Computed properties of SrPb2Zr3F18 (Immm)

This crystal was modelled from SrTiF6 (Fm-3m; itself a constructed crystal) by replacing Ti by Zr, then replacing 66.7% of the Sr by Pb in an ordered pattern.

Method
VASP relaxed the cell in r2SCAN, with PBE PAW potentials (F, Sr_sv, Zr_sv, Pb_d), a 520 eV cutoff, Gaussian smearing of 0.02 eV. That geometry also served for the hybrid HSE06 (VASP). A copy was also relaxed with PBEsol (VASP).

Computing times, on virtual CPUs of a shared AMD EPYC server
Method | k-points | One run
r2SCAN (VASP) | 4×4×4 | 17 min on 16 CPUs
PBEsol (VASP) | 4×4×4 | 6.6 min on 16 CPUs
HSE06 (VASP) | 2×2×2 | 21 min on 16 CPUs
One run is the wall time to compute the 24-atom cell from scratch, at fixed geometry with those k-points, plus any analysis of its bands, orbitals and charges, which differs between methods.

Spin-orbit coupling is left out of the properties listed below, though the crystal holds Pb.

Properties
Band gap (eV): r2SCAN gives 6.13, HSE06 gives 7.14, PBEsol gives 5.58
Formation energy (eV/atom): r2SCAN gives −3.697, PBEsol gives −3.444
Volume per atom (Å³): r2SCAN gives 22.17, PBEsol gives 21.91

In r2SCAN the gap is nearly direct in this ordered cell; the valence edge is mainly F p and Pb s; the conduction edge is mainly Zr d.

Stability
At 0 K, the machine-learned potential SevenNet-0+D3(BJ) finds it unstable, with imaginary vibration at the zone centre (down to 60i cm⁻¹).

Structure
data_SrPb2Zr3F18
_symmetry_space_group_name_H-M 'Immm'
_symmetry_Int_Tables_number 71
_cell_length_a 6.304
_cell_length_b 8.918
_cell_length_c 18.926
_cell_angle_alpha 90
_cell_angle_beta 90
_cell_angle_gamma 90
loop_
_atom_site_label
_atom_site_fract_x
_atom_site_fract_y
_atom_site_fract_z
F1 0 0.2738 0.1647
F2 0.5 0.2266 0
F3 0.274 0 0.2597
F4 0.2731 0 0.4104
F5 0.2737 0 0.0755
Zr1 0 0.5 0.1647
Zr2 0.5 0 0
Pb1 0 0 0.1674
Sr1 0 0 0.5

Sr has 6 F at 2.42 to 2.44 Å; Zr has 6 F at 2.02 Å; Pb has 6 F at 2.44 to 2.46 Å.